Relaxed structures: F-43m CdTe(110) on I-42m Ag2BaGeS4(001)

3 cells of CdTe(110) on 2 of Ag2BaGeS4(001), with [001] along [010]; the film is strained by +4.4% and −1.6% in the plane and −1.7% along its normal. The learned potential PET-MAD placed the film on the substrate, for up to three pairs of terminations. DFT then relaxed up to 6 Å on each side of the interface, with the rest of the substrate held and the rest of the film rigid, and the same atoms of each slab alone.

The strained slab of F-43m CdTe(110) alone (30 Cd and 30 Te atoms), relaxed in r2SCAN+rVV10:
60
Lattice="6.8125 0 0 0 13.6251 0 0 0 34.56" pbc="T T F"
Te 0.018 1.094 6.908
Te 0.017 5.636 6.908
Te 0.018 10.178 6.908
Cd 5.481 3.366 7.73
Cd 5.481 7.908 7.73
Cd 5.482 12.45 7.73
Cd 1.543 1.095 9.261
Cd 1.543 5.636 9.262
Cd 1.543 10.178 9.261
Te 3.25 3.364 9.383
Te 3.251 7.905 9.383
Te 3.249 12.447 9.383
Te 6.705 1.078 11.608
Cd 5.001 3.349 11.608
Te 6.705 5.619 11.608
Cd 5.001 7.89 11.608
Te 6.705 10.161 11.608
Cd 5.001 12.432 11.608
Cd 1.595 1.078 13.876
Te 3.298 3.349 13.876
Cd 1.595 5.619 13.876
Te 3.298 7.89 13.876
Cd 1.595 10.161 13.876
Te 3.298 12.432 13.876
Te 6.705 1.078 16.144
Cd 5.001 3.349 16.144
Te 6.705 5.619 16.144
Cd 5.001 7.89 16.144
Te 6.705 10.161 16.144
Cd 5.001 12.432 16.144
Cd 1.595 1.078 18.412
Te 3.298 3.349 18.412
Cd 1.595 5.619 18.412
Te 3.298 7.89 18.412
Cd 1.595 10.161 18.412
Te 3.298 12.432 18.412
Te 6.705 1.078 20.68
Cd 5.001 3.349 20.68
Te 6.705 5.619 20.68
Cd 5.001 7.89 20.68
Te 6.705 10.161 20.68
Cd 5.001 12.432 20.68
Cd 1.595 1.078 22.947
Te 3.298 3.349 22.947
Cd 1.595 5.619 22.947
Te 3.298 7.89 22.947
Cd 1.595 10.161 22.947
Te 3.298 12.432 22.947
Te 6.657 1.093 25.177
Te 6.657 5.635 25.177
Te 6.657 10.177 25.177
Cd 4.947 3.366 25.297
Cd 4.947 7.907 25.297
Cd 4.947 12.449 25.297
Cd 2.075 1.096 26.829
Cd 2.075 5.638 26.829
Cd 2.075 10.179 26.829
Te 3.423 3.365 27.652
Te 3.423 7.907 27.652
Te 3.423 12.449 27.652
